Relaxed structures from a DFT study of As on C's site at the triple Shockley stacking fault (5,3) on (0001) in SiC (P63mc); 4H polytype

They can include metastable forms, forms that only their symmetry keeps from distorting, and reference structures, such as a clean host or a free molecule. Many lattices were held, and may come from another functional. Learned potentials proposed many of the starting structures, and made any amorphous part.

A periodic cell with the fault and a point defect at one site (1 As, 143 C and 144 Si atoms, charge +1), relaxed in r2SCAN:
288
Lattice="9.2277 -5.3276 0 0 10.6552 0 -1.538 -0.8879 30.1988" pbc="T T T"
Si 4.613 -2.664 -0.001
Si 7.689 -2.664 -0.001
Si 0 -0.001 0
Si 3.076 -0.001 -0.001
Si 6.152 -0.001 -0.002
Si 1.538 2.663 -0.001
Si 4.614 2.663 -0.001
Si 7.689 2.663 -0.001
Si 0 5.327 -0.001
Si 3.076 5.327 -0.002
Si 6.151 5.327 -0.001
Si 1.538 7.991 -0.001
C 4.613 -2.664 1.892
C 7.689 -2.664 1.892
C 0 0 1.893
C 3.076 0 1.892
C 6.152 0 1.889
C 1.538 2.663 1.893
C 4.614 2.664 1.892
C 7.69 2.663 1.893
C 0 5.327 1.892
C 3.076 5.327 1.889
C 6.151 5.328 1.893
C 1.538 7.991 1.892
Si 6.15 -3.551 2.509
Si 1.538 -0.889 2.509
Si 4.615 -0.888 2.508
Si 7.688 -0.888 2.508
Si 0 1.776 2.509
Si 3.077 1.776 2.509
Si 6.151 1.774 2.508
Si 1.539 4.44 2.508
Si 4.612 4.44 2.508
Si 7.689 4.439 2.509
Si 0 7.102 2.509
Si 3.075 7.102 2.508
C 6.149 -3.552 4.398
C 1.539 -0.89 4.398
C 4.616 -0.888 4.396
C 7.686 -0.886 4.396
C -0.001 1.777 4.398
C 3.076 1.776 4.398
C 6.149 1.772 4.396
C 1.539 4.441 4.396
C 4.609 4.439 4.396
C 7.686 4.438 4.398
C -0.001 7.101 4.399
C 3.076 7.1 4.396
Si 7.686 -4.439 5.016
Si 3.082 -1.781 5.013
Si 6.151 -1.776 5.024
Si 1.539 0.888 5.016
Si 4.612 0.886 5.024
Si 7.687 0.888 5.024
Si 6.143 3.547 5.013
Si -0.002 3.559 5.013
Si 3.073 3.551 5.024
Si 1.537 6.215 5.024
Si 4.613 6.213 5.024
Si -0.002 8.876 5.016
C 7.686 -4.44 6.914
C 3.091 -1.787 6.904
C 6.153 -1.777 6.923
C 1.538 0.888 6.913
C 4.61 0.884 6.923
C 7.686 0.89 6.923
C 6.133 3.541 6.904
C -0.002 3.57 6.904
C 3.071 3.551 6.923
C 1.538 6.218 6.924
C 4.614 6.211 6.923
C -0.002 8.877 6.914
Si 6.149 -3.552 7.54
Si 1.56 -0.903 7.496
Si 4.616 -0.891 7.54
Si 7.688 -0.884 7.54
Si -0.002 1.803 7.496
Si 3.075 1.775 7.54
Si 6.146 1.772 7.54
Si 1.536 4.444 7.54
Si 4.608 4.436 7.54
Si 7.664 4.425 7.496
Si -0.002 7.102 7.54
Si 3.078 7.1 7.54
C 6.148 -3.551 9.438
C 1.569 -0.907 9.383
C 4.614 -0.89 9.437
C 7.689 -0.886 9.437
C -0.001 1.814 9.383
C 3.077 1.777 9.438
C 6.148 1.774 9.437
C 1.536 4.442 9.437
C 4.61 4.437 9.437
C 7.655 4.42 9.383
C -0.001 7.1 9.438
C 3.077 7.102 9.437
Si -0.002 -0.001 9.755
Si 4.609 -2.662 10.067
Si 7.677 -2.658 10.057
Si 3.086 0.006 10.057
Si 6.15 -0.001 10.062
Si 1.548 2.67 10.057
Si 4.616 2.665 10.067
Si 7.688 2.65 10.057
Si -0.001 5.323 10.067
Si 3.074 5.327 10.062
Si 6.139 5.333 10.057
Si 1.537 7.978 10.057
C 4.606 -2.66 11.962
C 7.656 -2.612 11.962
As -0.001 0 11.953
C 3.137 0.002 11.962
C 6.151 0 11.956
C 7.661 2.609 11.962
C 1.57 2.716 11.962
C 4.62 2.668 11.962
C -0.001 5.319 11.962
C 3.075 5.327 11.956
C 6.089 5.33 11.962
C 1.566 7.937 11.962
Si 3.079 -1.778 12.604
Si 6.122 -1.745 12.597
Si 7.676 0.847 12.597
Si 4.655 0.898 12.597
Si 6.148 3.549 12.604
Si -0.001 3.556 12.604
Si 3.105 3.583 12.597
Si 1.55 6.174 12.597
Si 4.571 6.225 12.597
Si 7.444 -4.298 12.698
Si 1.783 1.03 12.698
Si 0 8.596 12.698
C 7.656 -4.42 14.539
C 3.074 -1.775 14.485
C 6.143 -1.772 14.488
C 1.572 0.908 14.539
C 4.622 0.894 14.487
C 7.691 0.878 14.488
C 0 3.55 14.485
C 3.085 3.556 14.488
C 6.153 3.553 14.485
C 1.537 6.206 14.488
C 4.606 6.221 14.488
C 0 8.841 14.539
Si 1.548 -0.893 15.13
Si 4.611 -0.882 15.123
Si 7.686 -0.893 15.123
Si 0 1.788 15.13
Si 6.159 1.775 15.123
Si 1.542 4.434 15.124
Si 4.617 4.446 15.123
Si 7.68 4.434 15.131
Si 3.069 7.103 15.124
Si 6.122 -3.534 15.16
Si 3.106 1.793 15.16
Si 0 7.069 15.16
C 6.141 -3.545 17.024
C 1.539 -0.888 17.006
C 4.612 -0.885 17.003
C 7.69 -0.891 17.003
C 0.001 1.777 17.006
C 3.089 1.783 17.024
C 6.156 1.777 17.004
C 1.54 4.437 17.004
C 4.617 4.442 17.004
C 7.691 4.44 17.007
C 0.001 7.09 17.024
C 3.074 7.105 17.004
Si 7.688 -2.662 17.646
Si 0.001 0.001 17.642
Si 3.079 0.002 17.646
Si 6.153 0 17.641
Si 1.541 2.665 17.646
Si 7.691 2.662 17.646
Si 3.077 5.328 17.641
Si 6.151 5.33 17.646
Si 1.539 7.99 17.646
Si 4.606 -2.658 17.65
Si 4.624 2.669 17.65
Si 0.001 5.318 17.65
C 4.611 -2.662 19.532
C 7.69 -2.664 19.529
C 0.001 0 19.526
C 3.077 0.001 19.529
C 6.153 0 19.526
C 1.539 2.664 19.529
C 4.619 2.666 19.532
C 7.691 2.664 19.529
C 0.001 5.324 19.532
C 3.077 5.328 19.527
C 6.153 5.328 19.529
C 1.539 7.991 19.529
Si 6.151 -3.551 20.157
Si 1.539 -0.888 20.157
Si 4.614 -0.887 20.158
Si 7.69 -0.889 20.158
Si 0.001 1.776 20.157
Si 3.078 1.777 20.157
Si 6.154 1.776 20.158
Si 1.54 4.439 20.158
Si 4.615 4.441 20.158
Si 7.691 4.44 20.156
Si 0.001 7.102 20.157
Si 3.076 7.103 20.158
C 6.151 -3.552 22.037
C 1.538 -0.888 22.036
C 4.614 -0.888 22.037
C 7.689 -0.889 22.037
C 0 1.775 22.036
C 3.076 1.776 22.036
C 6.152 1.775 22.037
C 1.539 4.439 22.037
C 4.614 4.44 22.037
C 7.69 4.439 22.036
C 0 7.102 22.037
C 3.075 7.103 22.037
Si 7.69 -4.44 22.664
Si 3.076 -1.776 22.664
Si 6.151 -1.776 22.665
Si 1.538 0.887 22.664
Si 4.614 0.888 22.665
Si 7.69 0.887 22.665
Si 0 3.551 22.664
Si 3.076 3.551 22.665
Si 6.152 3.551 22.664
Si 1.538 6.215 22.665
Si 4.614 6.215 22.665
Si 0 8.879 22.664
C 7.689 -4.441 24.545
C 3.076 -1.777 24.545
C 6.151 -1.777 24.546
C 1.538 0.887 24.545
C 4.614 0.887 24.546
C 7.69 0.887 24.546
C 0 3.551 24.545
C 3.076 3.551 24.546
C 6.152 3.551 24.545
C 1.537 6.215 24.546
C 4.614 6.215 24.546
C 0 8.878 24.545
Si 4.614 -2.664 25.176
Si 7.69 -2.665 25.176
Si 0 -0.001 25.175
Si 3.076 -0.001 25.176
Si 6.152 -0.001 25.176
Si 1.538 2.663 25.176
Si 4.614 2.663 25.176
Si 7.69 2.663 25.176
Si 0 5.327 25.176
Si 3.076 5.327 25.176
Si 6.152 5.327 25.176
Si 1.538 7.991 25.176
C 4.614 -2.665 27.065
C 7.69 -2.665 27.065
C 0 -0.001 27.065
C 3.076 -0.001 27.065
C 6.152 -0.001 27.065
C 1.538 2.663 27.065
C 4.614 2.663 27.065
C 7.689 2.663 27.065
C 0 5.327 27.065
C 3.076 5.327 27.065
C 6.152 5.327 27.065
C 1.538 7.991 27.065
Si 7.69 -4.441 27.687
Si 3.075 -1.777 27.686
Si 6.152 -1.777 27.686
Si 1.537 0.887 27.686
Si 4.614 0.887 27.686
Si 7.689 0.887 27.687
Si 0 3.551 27.686
Si 3.076 3.551 27.686
Si 6.151 3.551 27.687
Si 1.538 6.215 27.686
Si 4.614 6.215 27.687
Si 0 8.879 27.686
C 7.69 -4.44 29.572
C 3.076 -1.776 29.571
C 6.152 -1.777 29.571
C 1.538 0.887 29.571
C 4.614 0.888 29.571
C 7.689 0.887 29.572
C 0 3.551 29.571
C 3.076 3.551 29.571
C 6.152 3.551 29.572
C 1.538 6.215 29.571
C 4.614 6.215 29.572
C 0 8.879 29.572

A periodic cell with the fault and a point defect at one site (1 As, 143 C and 144 Si atoms, charge +1), relaxed in r2SCAN:
288
Lattice="9.2277 -5.3276 0 0 10.6552 0 -1.538 -0.8879 30.1988" pbc="T T T"
Si 7.648 -2.656 0.014
Si -0.002 -0.001 0.027
Si 6.155 -0.001 0.027
Si 9.201 0.033 0.014
Si 7.733 2.671 0.014
Si 3.077 5.331 0.027
Si 6.18 5.361 0.014
Si 1.524 7.952 0.014
Si 4.63 7.952 0.014
Si 3.077 -0.278 0.111
Si 1.297 2.803 0.111
Si 4.856 2.804 0.111
C 4.617 -2.671 1.909
C 7.683 -2.66 1.909
C 0.007 0.004 1.917
C 6.149 0.004 1.917
C 7.699 2.667 1.909
C -0.005 5.334 1.909
C 3.077 5.323 1.917
C 6.16 5.334 1.909
C 1.538 7.984 1.909
C 3.077 -0.038 1.956
C 1.506 2.684 1.956
C 4.649 2.684 1.955
Si 6.153 -3.551 2.549
Si 7.689 -0.886 2.546
Si 3.077 1.777 2.531
Si 7.694 4.442 2.546
Si 0.002 7.104 2.549
Si 3.077 7.102 2.546
Si 1.526 -0.904 2.568
Si 4.629 -0.904 2.568
Si -0.02 1.774 2.568
Si 6.175 1.774 2.568
Si 1.531 4.46 2.568
Si 4.624 4.46 2.568
C 6.153 -3.551 4.428
C 1.534 -0.892 4.438
C 4.621 -0.892 4.438
C 7.692 -0.888 4.426
C -0.006 1.774 4.438
C 3.077 1.777 4.413
C 6.16 1.774 4.437
C 1.538 4.448 4.437
C 4.617 4.448 4.438
C 7.69 4.44 4.426
C 0.001 7.104 4.428
C 3.077 7.105 4.426
Si 7.687 -4.442 5.071
Si 3.077 -1.777 5.068
Si 6.158 -1.777 5.07
Si 1.538 0.888 5.063
Si 4.617 0.888 5.063
Si 7.695 0.886 5.07
Si 0 3.553 5.068
Si 3.077 3.554 5.063
Si 6.155 3.553 5.068
Si 1.54 6.222 5.07
Si 4.615 6.222 5.07
Si -0.004 8.878 5.071
C 1.539 0.889 6.947
C 4.613 0.889 6.947
C 3.076 3.551 6.947
C 7.688 -4.441 6.953
C 3.076 -1.776 6.951
C 6.154 -1.776 6.953
C 7.692 0.887 6.953
C 0 3.552 6.951
C 6.152 3.552 6.951
C 1.539 6.218 6.953
C 4.614 6.218 6.953
C -0.002 8.879 6.953
Si 6.152 -3.552 7.582
Si 1.538 -0.888 7.578
Si 4.615 -0.888 7.578
Si 7.691 -0.888 7.581
Si 0 1.776 7.578
Si 3.076 1.776 7.578
Si 6.152 1.776 7.578
Si 1.538 4.44 7.578
Si 4.614 4.44 7.578
Si 7.689 4.439 7.582
Si 0 7.104 7.582
Si 3.076 7.105 7.581
C 6.152 -3.552 9.46
C 1.537 -0.888 9.458
C 4.614 -0.888 9.457
C 7.69 -0.888 9.46
C 0 1.776 9.458
C 3.075 1.776 9.457
C 6.151 1.776 9.458
C 1.538 4.44 9.458
C 4.613 4.44 9.457
C 7.689 4.44 9.46
C 0 7.104 9.46
C 3.076 7.104 9.46
Si 4.614 -2.663 10.087
Si 7.69 -2.664 10.087
Si 0 0 10.086
Si 3.076 0 10.086
Si 6.151 0 10.086
Si 1.538 2.664 10.086
Si 4.613 2.664 10.086
Si 7.689 2.664 10.087
Si 0 5.328 10.087
Si 3.076 5.328 10.086
Si 6.151 5.327 10.087
Si 1.538 7.992 10.087
C 4.614 -2.663 11.969
C 7.69 -2.664 11.969
C 0 0 11.968
C 3.076 0 11.968
C 6.152 0 11.968
C 1.538 2.664 11.968
C 4.614 2.664 11.968
C 7.69 2.664 11.969
C 0 5.328 11.969
C 3.076 5.328 11.968
C 6.152 5.328 11.969
C 1.538 7.992 11.969
Si 7.69 -4.44 12.594
Si 3.076 -1.775 12.594
Si 6.152 -1.776 12.594
Si 1.538 0.888 12.594
Si 4.614 0.888 12.593
Si 7.69 0.888 12.594
Si 0 3.552 12.594
Si 3.076 3.552 12.593
Si 6.152 3.552 12.594
Si 1.538 6.216 12.594
Si 4.614 6.216 12.594
Si 0 8.88 12.594
C 7.69 -4.439 14.478
C 3.076 -1.776 14.478
C 6.152 -1.776 14.478
C 1.538 0.888 14.478
C 4.614 0.888 14.478
C 7.69 0.888 14.478
C 0 3.552 14.478
C 3.076 3.552 14.478
C 6.152 3.552 14.478
C 1.538 6.216 14.478
C 4.614 6.216 14.478
C 0 8.88 14.478
Si 6.152 -3.551 15.101
Si 1.538 -0.888 15.101
Si 4.614 -0.888 15.101
Si 7.69 -0.888 15.101
Si 0 1.776 15.101
Si 3.076 1.776 15.101
Si 6.152 1.776 15.101
Si 1.538 4.44 15.101
Si 4.614 4.44 15.101
Si 7.69 4.44 15.101
Si 0 7.104 15.101
Si 3.076 7.104 15.101
C 6.152 -3.551 16.986
C 1.539 -0.888 16.987
C 4.614 -0.888 16.986
C 7.69 -0.888 16.986
C 0 1.776 16.987
C 3.077 1.776 16.986
C 6.152 1.776 16.986
C 1.539 4.44 16.986
C 4.615 4.44 16.986
C 7.691 4.44 16.986
C 0.001 7.104 16.986
C 3.076 7.104 16.986
Si 4.614 -2.664 17.612
Si 7.69 -2.663 17.612
Si 0.001 0 17.612
Si 3.076 0 17.612
Si 6.152 0.001 17.612
Si 1.538 2.664 17.612
Si 4.614 2.664 17.612
Si 7.691 2.664 17.612
Si 0 5.328 17.612
Si 3.077 5.327 17.612
Si 6.153 5.328 17.612
Si 1.539 7.991 17.612
C 4.613 -2.664 19.504
C 7.689 -2.664 19.506
C 0 0 19.505
C 3.076 0 19.505
C 6.151 0.001 19.504
C 1.538 2.664 19.505
C 4.614 2.664 19.505
C 7.691 2.664 19.504
C 0 5.327 19.504
C 3.076 5.326 19.504
C 6.152 5.328 19.504
C 1.538 7.991 19.505
Si 6.15 -3.551 20.121
Si 1.538 -0.888 20.122
Si 4.614 -0.888 20.122
Si 7.688 -0.887 20.122
Si 0 1.776 20.122
Si 3.076 1.776 20.122
Si 6.153 1.777 20.121
Si 1.538 4.44 20.122
Si 4.615 4.44 20.121
Si 7.689 4.439 20.122
Si 0 7.101 20.121
Si 3.076 7.101 20.121
C 6.148 -3.55 22.01
C 1.537 -0.889 22.013
C 4.613 -0.888 22.012
C 7.686 -0.887 22.01
C -0.002 1.776 22.013
C 3.076 1.776 22.013
C 6.154 1.777 22.01
C 1.537 4.439 22.012
C 4.617 4.441 22.01
C 7.689 4.439 22.012
C -0.001 7.099 22.01
C 3.075 7.099 22.01
Si 7.684 -4.438 22.625
Si 3.076 -1.782 22.625
Si 6.15 -1.776 22.633
Si 1.537 0.887 22.628
Si 4.619 0.89 22.624
Si 7.689 0.887 22.633
Si -0.006 3.555 22.625
Si 3.08 3.555 22.624
Si 6.152 3.552 22.633
Si 1.537 6.214 22.633
Si 4.613 6.215 22.633
Si -0.001 8.873 22.625
C 7.678 -4.436 24.513
C 3.078 -1.788 24.513
C 6.151 -1.776 24.527
C 1.538 0.888 24.532
C 4.625 0.892 24.512
C 7.69 0.888 24.527
C -0.01 3.559 24.513
C 3.085 3.559 24.512
C 6.152 3.552 24.527
C 1.538 6.215 24.527
C 4.614 6.215 24.527
C -0.002 8.867 24.513
Si 7.688 -2.663 25.149
Si -0.029 -0.017 25.108
Si 3.105 -0.017 25.108
Si 1.538 2.698 25.108
Si 4.616 2.665 25.149
Si 1.538 7.989 25.149
Si 4.617 -2.667 25.152
Si 6.156 -0.001 25.152
Si 7.687 2.661 25.152
Si -0.001 5.331 25.152
Si 3.077 5.331 25.152
Si 6.148 5.327 25.152
C -0.036 -0.021 26.997
C 3.113 -0.021 26.997
C 1.539 2.706 26.997
C 4.616 -2.665 27.053
C 7.688 -2.662 27.054
C 6.155 0 27.053
C 4.617 2.665 27.053
C 7.689 2.662 27.053
C 0 5.33 27.053
C 3.077 5.33 27.053
C 6.15 5.327 27.053
C 1.538 7.989 27.053
Si 1.538 0.888 27.336
Si 7.678 -4.434 27.672
Si 3.077 -1.789 27.671
Si 6.148 -1.773 27.681
Si 4.626 0.894 27.671
Si 7.69 0.888 27.675
Si -0.01 3.559 27.672
Si 3.087 3.559 27.671
Si 6.157 3.554 27.681
Si 1.538 6.211 27.681
Si 4.614 6.216 27.676
Si -0.001 8.866 27.672
As 1.539 0.888 29.537
C 7.629 -4.438 29.574
C 3.106 -1.83 29.574
C 6.145 -1.771 29.576
C 4.676 0.89 29.574
C 7.691 0.888 29.566
C -0.031 3.604 29.574
C 3.109 3.605 29.574
C 6.16 3.556 29.576
C 1.539 6.207 29.576
C 4.615 6.216 29.566
C -0.029 8.825 29.574

A periodic cell with the fault and a point defect at one site (1 As, 143 C and 144 Si atoms, charge +1), relaxed in r2SCAN:
288
Lattice="9.2277 -5.3276 0 0 10.6552 0 -1.538 -0.8879 30.1988" pbc="T T T"
Si 4.619 -2.665 0.001
Si 4.611 2.662 0.001
Si 0.001 5.333 0.001
C 4.625 -2.668 1.9
C 7.667 -2.606 1.899
As 0.001 0 1.894
C 3.138 -0.006 1.9
C 6.153 0.001 1.894
C 7.654 2.615 1.9
C 1.564 2.721 1.9
C 4.605 2.659 1.9
C 0.001 5.34 1.9
C 3.077 5.329 1.894
C 6.091 5.321 1.9
C 1.576 7.943 1.899
Si 6.153 -3.551 2.537
Si 4.658 -0.899 2.534
Si 7.68 -0.844 2.534
Si 6.121 1.745 2.534
Si 3.077 1.777 2.537
Si 4.572 4.429 2.534
Si 1.55 4.483 2.534
Si 0.001 7.105 2.537
Si 3.109 7.073 2.534
Si 1.786 -1.029 2.638
Si 0.001 2.061 2.638
Si 7.444 4.298 2.638
C 6.155 -3.552 4.42
C 4.623 -0.893 4.423
C 7.692 -0.877 4.423
C 3.075 1.775 4.42
C 6.143 1.773 4.423
C 4.606 4.434 4.423
C 1.538 4.45 4.423
C 0.001 7.107 4.42
C 3.086 7.1 4.423
C 1.572 -0.906 4.475
C 0.001 1.815 4.475
C 7.657 4.421 4.475
Si 7.68 -4.433 5.071
Si 3.107 -1.793 5.101
Si 6.16 -1.774 5.064
Si 1.549 0.894 5.071
Si 4.612 0.881 5.064
Si 7.686 0.894 5.064
Si 6.121 3.535 5.101
Si 0.001 3.588 5.101
Si 3.069 3.554 5.064
Si 1.544 6.222 5.064
Si 4.617 6.209 5.064
Si 0.001 8.868 5.071
C 7.69 -4.44 6.952
C 3.088 -1.783 6.971
C 6.156 -1.776 6.95
C 1.537 0.888 6.952
C 4.611 0.884 6.95
C 7.687 0.892 6.95
C 6.14 3.545 6.971
C 0 3.566 6.971
C 3.071 3.552 6.951
C 1.54 6.22 6.951
C 4.616 6.212 6.95
C 0 8.88 6.952
Si 6.152 -3.552 7.583
Si 1.54 -0.889 7.584
Si 4.62 -0.889 7.59
Si 7.687 -0.881 7.59
Si 0 1.779 7.584
Si 3.075 1.776 7.583
Si 6.147 1.771 7.59
Si 1.54 4.446 7.59
Si 4.607 4.439 7.59
Si 7.687 4.438 7.584
Si 0 7.104 7.583
Si 3.08 7.098 7.59
C 6.151 -3.552 9.461
C 1.538 -0.888 9.461
C 4.616 -0.888 9.466
C 7.687 -0.886 9.466
C -0.001 1.776 9.461
C 3.075 1.776 9.461
C 6.15 1.773 9.466
C 1.539 4.442 9.466
C 4.61 4.44 9.466
C 7.688 4.439 9.461
C -0.001 7.103 9.461
C 3.076 7.101 9.466
Si 4.614 -2.664 10.094
Si 7.689 -2.663 10.092
Si -0.001 0 10.091
Si 3.076 0 10.092
Si 6.151 0 10.099
Si 1.538 2.664 10.092
Si 4.612 2.663 10.094
Si 7.689 2.663 10.092
Si -0.001 5.328 10.094
Si 3.075 5.328 10.099
Si 6.15 5.328 10.092
Si 1.538 7.991 10.092
C 4.614 -2.664 11.974
C 7.69 -2.664 11.972
C 0 0 11.971
C 3.076 0 11.972
C 6.152 0 11.976
C 1.538 2.664 11.972
C 4.613 2.664 11.974
C 7.69 2.664 11.972
C 0 5.328 11.973
C 3.076 5.328 11.977
C 6.152 5.328 11.972
C 1.538 7.992 11.972
Si 7.69 -4.439 12.6
Si 3.076 -1.776 12.601
Si 6.152 -1.776 12.602
Si 1.538 0.888 12.6
Si 4.614 0.888 12.602
Si 7.69 0.888 12.602
Si 0 3.552 12.6
Si 3.076 3.552 12.602
Si 6.152 3.552 12.6
Si 1.538 6.216 12.602
Si 4.614 6.216 12.602
Si 0 8.88 12.6
C 7.69 -4.439 14.482
C 3.076 -1.775 14.483
C 6.152 -1.776 14.483
C 1.538 0.888 14.482
C 4.614 0.888 14.483
C 7.69 0.888 14.483
C 0 3.552 14.482
C 3.076 3.552 14.483
C 6.152 3.552 14.482
C 1.538 6.216 14.483
C 4.614 6.216 14.483
C 0 8.88 14.482
Si 6.152 -3.552 15.108
Si 1.538 -0.888 15.108
Si 4.614 -0.888 15.108
Si 7.69 -0.888 15.108
Si 0 1.776 15.108
Si 3.076 1.776 15.108
Si 6.152 1.776 15.108
Si 1.538 4.44 15.108
Si 4.614 4.44 15.108
Si 7.69 4.44 15.108
Si 0 7.104 15.108
Si 3.076 7.104 15.108
C 6.152 -3.552 16.992
C 1.538 -0.888 16.991
C 4.614 -0.888 16.991
C 7.69 -0.888 16.991
C 0.001 1.776 16.991
C 3.077 1.776 16.991
C 6.152 1.776 16.991
C 1.538 4.44 16.991
C 4.615 4.44 16.991
C 7.69 4.44 16.991
C 0 7.104 16.992
C 3.076 7.104 16.991
Si 4.614 -2.664 17.619
Si 7.69 -2.664 17.619
Si 0.001 0 17.619
Si 3.076 0 17.619
Si 6.152 0 17.619
Si 1.538 2.664 17.619
Si 4.614 2.664 17.62
Si 7.69 2.664 17.62
Si 0 5.328 17.619
Si 3.077 5.328 17.619
Si 6.152 5.328 17.62
Si 1.538 7.992 17.619
C 4.614 -2.664 19.51
C 7.69 -2.664 19.51
C 0 0 19.51
C 3.076 0 19.51
C 6.152 0 19.51
C 1.538 2.664 19.51
C 4.614 2.664 19.51
C 7.69 2.664 19.511
C 0 5.328 19.51
C 3.076 5.328 19.51
C 6.152 5.328 19.511
C 1.538 7.992 19.51
Si 6.152 -3.552 20.13
Si 1.538 -0.888 20.13
Si 4.614 -0.888 20.128
Si 7.69 -0.888 20.129
Si 0 1.776 20.13
Si 3.076 1.776 20.129
Si 6.152 1.775 20.13
Si 1.538 4.44 20.128
Si 4.614 4.44 20.13
Si 7.69 4.44 20.13
Si 0 7.103 20.13
Si 3.076 7.104 20.129
C 6.151 -3.552 22.017
C 1.538 -0.888 22.017
C 4.614 -0.888 22.014
C 7.69 -0.889 22.017
C 0 1.776 22.017
C 3.076 1.776 22.017
C 6.152 1.775 22.017
C 1.538 4.439 22.014
C 4.613 4.44 22.017
C 7.69 4.439 22.018
C 0 7.103 22.017
C 3.075 7.103 22.017
Si 7.69 -4.439 22.636
Si 3.077 -1.775 22.636
Si 6.15 -1.775 22.636
Si 1.539 0.888 22.637
Si 4.614 0.886 22.636
Si 7.69 0.886 22.637
Si 0.001 3.553 22.636
Si 3.074 3.552 22.636
Si 6.151 3.551 22.636
Si 1.538 6.214 22.636
Si 4.613 6.216 22.637
Si 0.001 8.879 22.636
C 7.69 -4.437 24.525
C 3.08 -1.775 24.525
C 6.15 -1.773 24.525
C 1.54 0.889 24.526
C 4.613 0.885 24.525
C 7.69 0.886 24.526
C 0.003 3.555 24.525
C 3.073 3.552 24.525
C 6.15 3.55 24.525
C 1.54 6.212 24.525
C 4.612 6.217 24.526
C 0.003 8.878 24.526
Si 7.69 -2.655 25.141
Si 0.003 0.002 25.143
Si 4.607 2.659 25.141
Si 7.69 2.661 25.143
Si 6.15 5.329 25.143
Si 1.546 7.987 25.141
Si 4.616 -2.664 25.153
Si 3.076 -0.001 25.153
Si 6.152 0.002 25.153
Si 1.537 2.664 25.153
Si 0.001 5.329 25.153
Si 3.077 5.326 25.153
C 7.691 -2.643 27.031
C 0.003 0.002 27.039
C 4.598 2.655 27.031
C 7.691 2.663 27.039
C 6.151 5.329 27.039
C 1.556 7.982 27.031
C 4.62 -2.664 27.053
C 3.074 -0.003 27.053
C 6.151 0.005 27.053
C 1.535 2.663 27.053
C 0.003 5.333 27.053
C 3.08 5.325 27.053
Si 7.691 -4.412 27.621
Si 6.13 3.539 27.621
Si 0.025 8.866 27.621
Si 3.082 -1.779 27.668
Si 6.154 -1.769 27.668
Si 1.537 0.887 27.671
Si 4.609 0.886 27.668
Si 7.691 0.891 27.671
Si 3.072 3.549 27.668
Si 0.001 3.558 27.668
Si 1.545 6.214 27.668
Si 4.617 6.215 27.671
C 7.691 -4.402 29.504
C 6.121 3.534 29.504
C 0.034 8.862 29.504
C 3.082 -1.78 29.564
C 6.156 -1.768 29.563
C 1.534 0.886 29.574
C 4.608 0.888 29.564
C 7.691 0.895 29.574
C 3.073 3.547 29.564
C -0.001 3.559 29.564
C 1.546 6.215 29.564
C 4.62 6.214 29.574
Si 7.691 4.441 29.886
Si 6.153 -3.539 30.188
Si 1.549 -0.893 30.188
Si 4.615 -0.887 30.193
Si 0.001 1.788 30.188
Si 6.143 1.771 30.189
Si 1.539 4.441 30.193
Si 4.605 4.435 30.189
Si 0.012 7.099 30.188
